Relaxed structures: amorphous Ta50Nb35La15 oxide

A learned potential made each cell by melting and quenching, and DFT then relaxed it at 0 K.

A cell of the glass, with its volume free (La5Nb10O70Ta15), relaxed in r2SCAN+rVV10:
100
Lattice="11.5362 0 0 0 11.5362 0 0 0 11.5362" pbc="T T T"
O 10.749 6.831 0.022
O 11.305 1.995 0.109
Ta 3.431 1.325 0.473
Nb 5.394 9.69 0.463
Ta 9.116 2.408 0.704
O 4.291 11.236 0.74
O 8.917 9.287 0.877
O 4.816 4.403 1.043
Ta 11.484 0.128 1.067
O 9.425 0.505 1.267
O 1.852 0.6 1.326
O 7.224 2.634 1.252
O 0.425 9.872 1.36
O 0.242 4.626 1.542
O 4.106 8.733 1.641
O 6.414 9.523 2.044
O 4.131 2.123 2.113
La 10.41 8.066 2.088
O 9.089 5.754 2.221
Nb 5.832 3.247 2.284
O 9.758 2.867 2.434
O 11.323 0.597 2.936
La 2.272 9.899 2.852
O 6.191 6.8 2.969
Nb 10.649 4.648 3.154
Nb 5.371 8.403 3.219
O 6.697 4.464 3.361
O 4.04 11.169 3.596
Ta 7.919 6.017 3.673
O 11.43 6.224 3.695
O 8.626 7.846 3.723
O 0.119 9.181 3.844
O 5.822 2.115 3.965
O 0.045 3.398 4.218
O 3.612 8.174 4.153
Ta 4.19 1.231 4.441
Nb 10.702 1.648 4.394
O 9.255 4.932 4.593
O 6.291 8.985 4.696
O 8.998 1.83 4.842
O 8.417 10.676 4.805
O 2.525 2.126 4.854
Nb 8.176 9.025 5.354
O 11.14 11.462 5.403
O 2.118 10.012 5.457
O 7.604 6.662 5.704
Nb 0.275 9.467 5.683
O 9.998 8.505 5.981
O 4.78 0.721 6.105
La 10.881 6.2 6.113
O 1.177 7.773 6.085
Nb 3.197 8.304 6.05
La 7.278 0.858 6.208
O 11.438 2.159 6.346
O 4.049 6.51 6.371
Ta 1.81 2.668 6.578
O 4.434 9.474 6.581
O 3.621 3.645 6.7
O 1.033 4.589 6.812
O 7.36 9.441 7.068
O 1.972 0.961 7.279
Ta 10.972 0.411 7.365
O 9.145 5.002 7.439
Nb 7.667 5.95 7.438
O 9.174 0.359 7.461
O 6.155 4.819 7.533
Ta 4.287 5.089 7.596
O 0.106 10.215 7.561
O 2.656 8.682 8.154
La 3.49 10.979 8.158
O 6.693 1.78 8.298
O 11.433 6.422 8.449
O 1.932 3.151 8.627
O 2.834 6.087 8.574
O 5.287 7.724 8.629
Ta 1.116 5.132 8.695
O 7.911 7.327 8.685
Ta 6.973 9.022 8.915
O 11.395 1.291 9.013
O 5.889 10.83 9.01
Ta 3.685 7.866 9.53
O 4.442 4.44 9.565
O 8.429 9.977 9.597
O 11.425 3.968 9.751
Ta 6.514 0.951 9.918
Ta 1.013 2.204 10.106
O 2.334 0.831 10.29
O 3.845 9.484 10.405
O 8.3 1.418 10.636
O 4.992 1.697 10.722
O 1.623 5.354 10.747
O 6.348 8.629 10.777
O 10.676 10.998 10.941
O 3.772 6.696 11.098
Ta 3.589 4.805 11.151
Ta 8.824 10.727 11.346
O 2.564 3.099 11.425
Nb 11.182 5.118 11.408
O 9.507 4.084 11.484
O 6.826 11.126 11.494

A cell of the glass, with its volume free (La4Nb11O71Ta15), relaxed in r2SCAN+rVV10:
101
Lattice="11.251 0 0 0 11.251 0 0 0 11.251" pbc="T T T"
O 7.093 1.728 0.062
O 3.239 5.85 0.333
O 1.829 9.165 0.417
O 4.524 8.426 0.647
O 8.207 10.291 0.614
Ta 3.427 9.963 0.935
O 4.075 0.618 0.962
Nb 1.509 4.776 1.01
Ta 0.092 8.388 1.036
O 2.912 3.03 1.118
O 0.745 6.594 1.061
O 9.48 7.843 1.129
Ta 8.5 0.855 1.155
O 0.037 3.869 1.38
La 5.424 6.243 1.51
O 1.864 0.206 1.745
Nb 9.157 4.525 1.697
O 8.858 2.725 1.75
O 7.474 5.167 1.81
O 10.213 0.548 2.138
Nb 3.14 1.661 2.361
O 6.664 7.924 2.526
O 7.165 0.74 2.567
O 0.236 9.462 2.582
O 2.226 4.925 2.813
O 3.67 9.764 2.809
Nb 0.502 0.093 3.135
O 5.002 4.34 3.162
O 3.993 7.128 3.228
O 9.871 5.217 3.369
O 4.611 1.327 3.505
O 1.669 1.774 3.621
O 8.598 9.77 3.676
Nb 7.235 8.419 4.144
Ta 6.356 0.686 4.218
Nb 2.722 6.02 4.222
O 5.799 10.122 4.235
Ta 4.168 8.804 4.408
O 8.508 7.166 4.632
O 1.566 10.638 4.633
O 2.314 7.903 4.743
O 10.629 0.628 4.923
Nb 5.385 4.156 4.905
O 7.108 4.964 4.992
Ta 8.993 5.353 5.016
O 8.165 0.774 5.057
O 5.643 7.828 5.116
O 6.288 2.415 5.177
O 1.179 5.594 5.294
Ta 9.423 10.296 5.279
O 9.457 3.445 5.353
O 3.945 5.383 5.444
O 10.873 9.169 5.466
O 3.954 2.703 5.773
O 3.496 9.608 6.007
Ta 1.528 9.302 6.086
O 7.856 9.359 6.111
La 1.855 1.565 6.171
Ta 9.306 1.868 6.304
O 10.045 5.879 6.48
O 6.087 0.308 6.592
Nb 5.272 1.989 7.059
O 5.617 4.074 7.066
Ta 0.685 5.902 7.08
O 9.25 11.127 7.148
O 0.955 7.769 7.164
O 1.149 3.763 7.306
O 1.276 10.65 7.378
O 10.866 1.842 7.465
O 8.088 2.413 7.592
O 3.724 1.297 7.848
Ta 7.342 10.252 7.784
O 7.642 5.525 8.124
O 2.329 5.817 8.117
O 5.91 9.156 8.33
Ta 6.087 4.584 8.814
O 10.971 5.316 8.758
O 5.887 2.49 8.941
O 7.245 0.434 8.993
Ta 0.388 3.279 8.963
La 10.848 10.961 9.036
O 8.609 9.541 9.068
O 9.754 3.246 9.389
Nb 9.118 5.376 9.39
O 4.188 4.092 9.514
O 3.418 7.75 9.451
O 1.26 1.708 9.555
O 5.318 6.22 9.592
Ta 7.973 2.082 9.666
Nb 3.288 5.777 9.703
O 9.163 7.153 9.705
Nb 4.992 8.597 9.927
O 7.478 4.052 10.073
La 3.726 1.806 10.158
O 1.574 4.33 10.27
O 4.185 10.293 10.275
O 9.395 1.048 10.554
O 10.651 9.307 10.739
O 6.773 8.118 10.753
Ta 8.571 8.684 10.879
O 9.54 5.174 11.234

A cell of the glass, with its volume free (La5Nb10O70Ta15), relaxed in r2SCAN+rVV10:
100
Lattice="11.3879 0 0 0 11.3879 0 0 0 11.3879" pbc="T T T"
O 3.717 10.936 0.243
O 5.697 2.202 0.589
O 2.934 2.074 0.838
O 7.312 4.696 0.806
O 10.29 10.063 0.775
La 10.61 5.263 0.883
O 4.577 8.284 1.049
O 1.501 4.643 1.683
O 4.649 4.442 1.811
O 9.089 6.967 1.842
Ta 6.439 3.398 1.901
Ta 2.964 3.585 1.949
Nb 3.889 9.858 1.863
O 10.899 0.883 1.971
O 8.073 2.418 1.981
La 6.68 6.837 1.95
O 1.921 10.034 1.98
O 10.395 3.541 2.541
Nb 0.25 10.555 2.561
O 5.289 10.777 2.571
Nb 9.622 1.874 2.881
O 7.208 8.922 2.875
O 11.162 6.119 3.143
O 8.379 0.223 3.308
O 10.652 9.102 3.309
O 5.729 2.232 3.368
O 6.727 4.741 3.454
Ta 9.875 7.391 3.47
O 3.529 8.882 3.537
O 2.571 3.055 3.654
Ta 6.996 10.499 3.783
O 4.99 6.713 3.904
O 0.761 11.202 4.151
La 0.629 4.153 4.275
O 8.339 6.867 4.486
O 10.267 2.007 4.698
O 2.129 6.335 4.793
O 5.736 0.072 5.048
Ta 5.746 5.299 4.998
Ta 3.536 7.708 4.955
Ta 5.84 1.937 5.225
O 7.632 2.327 5.44
O 4.921 3.692 5.4
O 7.817 9.859 5.409
O 10.59 7.055 5.568
O 9.548 4.32 5.774
O 2.012 8.54 5.918
O 4.798 8.766 6.058
Ta 8.934 6.059 6.236
O 7.087 5.544 6.287
O 4.382 6.201 6.259
Ta 9.382 2.36 6.423
Ta 0.983 6.769 6.392
O 0.716 4.977 6.485
O 10.382 10.207 6.506
La 1.241 10.888 6.469
O 2.429 1.508 6.941
Ta 8.692 10 7.074
O 10.897 1.644 7.282
O 5.557 1.777 7.258
O 8.585 8.016 7.284
O 8.389 0.658 7.352
O 3.05 4.175 7.729
Nb 5.02 9.345 7.81
O 2.306 6.811 7.919
O 3.409 10.302 7.859
O 6.666 10.269 7.955
O 9.164 3.256 8.112
Ta 4.155 5.653 8.115
O 9.17 5.833 8.124
O 11.347 7.281 8.113
Nb 6.686 1.012 8.505
Ta 2.61 2.489 8.46
O 5.066 7.52 8.48
O 5.693 4.84 8.576
O 1.051 9.903 8.765
Nb 9.617 7.582 9.047
O 9.322 9.57 9.098
O 0.93 2.858 9.248
Nb 10.478 2.405 9.298
O 7.409 2.267 9.545
O 2.804 0.804 9.585
Nb 1.343 7.144 9.63
O 4.104 2.823 9.739
La 7.669 4.652 9.8
O 4.55 9.438 9.835
Ta 2.6 10.292 9.808
O 5.545 0.395 9.86
O 10.243 0.679 9.937
O 3.484 6.136 9.999
O 0.777 5.687 10.447
O 11.137 8.194 10.356
O 8.937 6.699 10.472
Nb 4.568 7.624 10.547
Nb 10.85 10.242 10.482
O 9.932 3.574 10.623
O 2.448 8.4 10.633
O 6.141 6.844 10.923
Ta 4.31 1.417 10.982
O 1.148 10.812 11.043

A cell of the glass, with its volume free (La4Nb11O71Ta15), relaxed in r2SCAN+rVV10:
101
Lattice="11.224 0 0 0 11.224 0 0 0 11.224" pbc="T T T"
O 2.413 9.438 0.02
O 7.75 0.769 0.129
Nb 9.372 6.459 0.201
O 10.593 10.444 0.155
O 8.974 4.562 0.262
O 3.363 1.647 0.506
O 0.866 3.041 0.452
O 7.969 9.354 0.706
O 5.365 10.703 0.654
Nb 2.78 3.257 0.877
O 9.692 2.369 1.125
O 4.492 4.305 1.205
O 0.429 8.438 1.17
Ta 4.641 6.171 1.486
Ta 9.814 9.355 1.515
Ta 6.83 11.164 1.632
La 7.113 3.658 1.742
O 6.459 6.065 1.664
O 2.551 6.572 1.706
Nb 2.295 8.379 1.65
O 9.323 7.361 1.871
O 4.358 8.443 1.884
O 6.415 1.56 2.34
O 8.911 11.039 2.26
O 0.339 0.152 2.387
Ta 10.114 1.318 2.588
O 2.549 3.22 2.749
O 6.59 9.871 3.094
O 9.085 4.899 3.249
O 0.035 2.898 3.305
O 1.934 9.236 3.297
O 10.444 9.191 3.385
O 4.608 6.583 3.512
Ta 5.357 8.557 3.514
O 6.102 4.134 3.767
O 8.871 2.239 3.899
Ta 0.645 10.421 4.151
O 1.677 0.853 4.333
O 6.752 7.484 4.345
Ta 10.001 3.813 4.415
La 9.15 7.138 4.429
Nb 1.937 2.704 4.48
O 10.238 0.319 4.647
Ta 5.943 5.64 4.742
O 4.301 9.387 4.755
O 2.136 4.909 4.937
O 7.099 1.167 5.299
O 3.476 2.526 5.418
O 10.4 5.371 5.557
O 7.531 5.5 5.742
Nb 8.849 1.153 5.819
O 0.496 3.147 5.814
O 2.618 7.567 5.99
O 9.869 8.617 6.013
O 1.331 10.043 5.951
O 4.686 5.428 6.146
O 9.318 3.097 6.19
Nb 2.77 5.724 6.381
Nb 3.496 9.183 6.551
O 7.884 10.55 6.638
O 4.535 11.034 6.745
Nb 6.195 0.563 7.046
O 5.485 2.371 7.125
O 10.331 0.164 7.212
O 1.89 1.288 7.313
Ta 10.848 4.331 7.261
O 4.821 8.257 7.404
Nb 3.514 2.406 7.465
O 0.938 5.775 7.48
Ta 9.319 9.51 7.508
O 8.028 1.645 7.625
O 2.874 4.11 7.676
La 7.225 4.124 7.678
Ta 0.95 10.965 7.734
O 2.642 9.801 8.107
O 9.374 4.838 8.209
O 8.363 8.097 8.325
O 3.185 6.459 8.533
O 11.078 9.296 8.487
O 6.022 5.821 8.716
O 6.226 0.358 8.919
O 0.455 3.863 9.019
Ta 4.894 7.132 9.105
O 3.793 1.87 9.151
O 8.554 10.408 9.321
Ta 1.532 5.669 9.471
Nb 7.971 1.37 9.637
O 1.184 11.059 9.639
O 9.778 2.143 9.694
O 5.914 8.782 9.709
O 7.098 2.943 9.855
O 1.254 7.468 9.965
Nb 7.758 8.824 10.046
La 3.944 11.045 10.175
Ta 0.555 9.282 10.375
O 2.565 4.693 10.645
O 7.798 6.868 10.612
O 9.934 8.195 10.639
O 11.046 5.511 10.691
Ta 10.517 3.489 10.793
O 4.491 6.852 10.932

A cell of the glass, with its volume free (La5Nb10O70Ta15), relaxed in r2SCAN+rVV10:
100
Lattice="11.206 0 0 0 11.206 0 0 0 11.206" pbc="T T T"
O 9.881 8.275 0.017
O 4.597 10.906 0.027
O 7.42 0.881 0.065
O 1.153 1.209 0.223
Ta 2.733 10.94 0.321
Nb 5.449 1.377 0.509
O 3.727 6.396 0.538
O 2.643 9.006 0.547
O 6.534 5.864 0.632
Nb 5.015 4.922 0.842
O 3.445 1.627 0.939
Ta 1.858 3.006 1.048
O 9.439 5.435 1.061
La 7.856 7.801 1.238
O 5.614 3.11 1.393
O 0.064 3.607 1.351
O 5.309 8.409 1.56
O 8.897 2.323 1.795
O 3.177 4.089 1.818
O 8.732 10.184 1.803
O 6.098 0.632 2.108
La 11.081 9.587 2.076
Nb 8.046 0.644 2.204
O 2.258 10.843 2.32
Ta 9.711 3.973 2.477
O 7.968 4.756 2.911
O 5.163 5.479 3.026
O 9.769 7.819 3.003
O 1.601 2.377 3.11
Nb 4.808 7.655 3.055
O 10.723 0.377 3.274
O 2.918 6.958 3.334
O 10.658 5.267 3.555
La 4.309 2.922 3.704
O 6.591 7.427 3.656
O 7.893 0.719 4.003
O 1.251 9.148 3.973
O 4.068 0.679 4.116
O 9.931 2.869 4.13
Ta 2.768 10.623 4.139
Nb 0.274 1.725 4.214
Nb 6.777 5.393 4.2
O 3.988 9.072 4.182
Ta 10.12 6.807 4.496
O 6.369 3.681 4.775
Ta 2.221 7.713 4.909
O 8.505 5.985 5.08
O 1.572 0.575 5.289
O 0.633 6.847 5.348
O 3.022 2.946 5.691
La 7.967 1.868 5.931
O 9.588 8.302 5.851
O 3.355 6.562 5.981
O 0.29 2.514 6.149
O 6.16 6.138 6.053
O 2.412 9.275 6.257
O 9.427 11.191 6.344
O 5.619 1.768 6.454
Nb 2.158 1.945 6.863
O 10.157 5.081 6.916
O 3.337 0.314 7.169
Ta 9.478 9.602 7.216
Ta 4.721 6.375 7.258
O 4.561 8.409 7.328
La 8.275 6.596 7.395
O 4.594 4.532 7.642
Nb 10.832 3.638 7.713
O 1.646 3.946 7.806
O 7.722 9.141 7.786
O 9.152 2.69 8.004
Ta 3.215 9.645 7.976
O 7.273 0.851 8.146
Nb 5.104 1.186 8.052
O 10.154 7.894 8.329
O 0.758 1.651 8.438
O 3.515 2.346 8.433
O 5.152 10.518 8.444
O 6.165 6.948 8.603
O 10.756 10.235 8.652
O 1.852 8.62 8.884
Ta 3.194 4.252 9.01
O 3.27 6.222 8.955
Nb 6.092 8.822 9.025
Ta 7.989 1.741 9.639
O 10.741 4.267 9.572
O 2.425 11.009 9.602
O 8.563 6.262 9.684
O 4.242 8.644 9.731
Ta 0.283 0.5 9.806
O 5.784 1.931 9.792
Ta 11.114 8.446 9.862
O 9.744 1.118 10.137
O 7.909 3.534 10.279
O 4.626 4.268 10.347
O 2.074 3.755 10.543
Ta 9.239 4.844 10.525
Ta 2.866 7.529 10.545
O 7.003 8.974 10.527
O 0.995 7.037 10.607
O 0.483 10.072 10.975

A cell of the glass, with its volume free (La4Nb11O71Ta15), relaxed in r2SCAN+rVV10:
101
Lattice="11.1247 0 0 0 11.1247 0 0 0 11.1247" pbc="T T T"
Nb 5.875 1.913 0.033
O 0.43 1.461 0.118
Nb 3.303 9.356 0.066
O 5.253 9.763 0.089
Ta 2.564 6.359 0.226
O 1.757 8.066 0.276
O 6.964 5.884 0.513
O 4.155 7.419 0.5
Ta 7.056 10.016 0.488
Ta 8.381 7.205 0.63
O 9.999 3.79 1.075
O 4.379 2.133 1.236
O 7.238 2.933 1.282
O 9.981 8.041 1.33
O 8.92 10.645 1.275
O 0.492 10.149 1.714
Nb 3.494 3.676 1.771
O 7.246 8.472 1.75
O 1.609 3.196 2.008
O 5.169 4.661 2.014
Ta 7.085 4.673 2.027
O 2.698 5.697 2.04
O 6.263 0.023 2.053
O 3.232 9.585 2.097
O 8.699 6.003 2.212
Nb 9.956 9.581 2.412
Nb 11.041 3.772 2.544
La 5.017 7.527 2.598
O 0.333 5.532 3.035
Ta 1.78 10.172 3.193
O 2.087 0.924 3.488
O 1.549 8.137 3.502
O 6.608 6.106 3.566
O 10.166 2.579 3.704
O 3.639 3.303 3.705
O 8.038 4.133 3.709
Nb 6.652 10.852 3.839
Ta 1.873 6.41 3.898
O 8.464 10.27 3.897
O 9.386 8.044 4.045
O 7.33 1.598 4.1
O 11.035 10.178 4.074
O 5.647 9.19 4.155
O 3.724 6.384 4.312
Nb 8.58 6.36 4.282
Ta 2.478 2.241 4.823
O 2.985 10.018 4.751
Nb 8.557 2.664 4.903
O 1.287 3.698 5.008
O 9.901 5.302 5.148
O 5.526 0.173 5.299
Nb 9.59 9.762 5.591
La 5.48 5.439 5.725
O 1.242 6.186 5.665
O 9.242 0.835 5.761
O 7.608 6.626 5.82
Nb 4.44 9.69 5.8
O 1.208 1.237 6.07
O 3.686 2.039 6.224
O 7.424 3.483 6.242
O 10.995 8.483 6.155
O 10.184 3.093 6.419
Ta 0.177 4.774 6.38
O 4.981 7.923 6.371
O 8.147 9.204 6.493
O 2.713 8.835 6.924
Ta 10.751 1.311 6.959
O 10.514 10.518 7.217
O 3.698 5.692 7.299
O 4.411 10.728 7.463
Ta 0.86 9.045 7.681
O 6.378 1.663 7.764
O 1.486 4.313 7.84
O 10.313 5.707 7.793
Ta 4.558 1.415 7.931
O 6.729 5.363 7.984
O 4.724 3.537 8.067
Nb 3.802 7.542 8.071
Ta 7.025 3.532 8.208
La 7.617 7.525 8.153
O 1.442 7.261 8.335
O 1.395 10.648 8.663
O 10.943 1.653 8.806
Ta 3.146 4.359 8.755
O 5.453 7.725 8.813
O 2.711 2.265 8.961
O 8.653 3.239 8.953
O 10.56 8.492 8.977
Ta 10.964 6.642 9.293
O 3.238 8.867 9.423
O 3.366 6.134 9.565
Ta 1.515 1.017 9.828
O 4.801 1.12 9.835
O 6.225 3.329 10.089
O 9.195 6.511 10.149
O 7.83 8.712 10.438
O 0.824 5.719 10.606
O 7.29 0.633 10.715
La 9.398 2.021 10.823
O 3.135 4.224 10.95
O 2.648 11.103 10.968
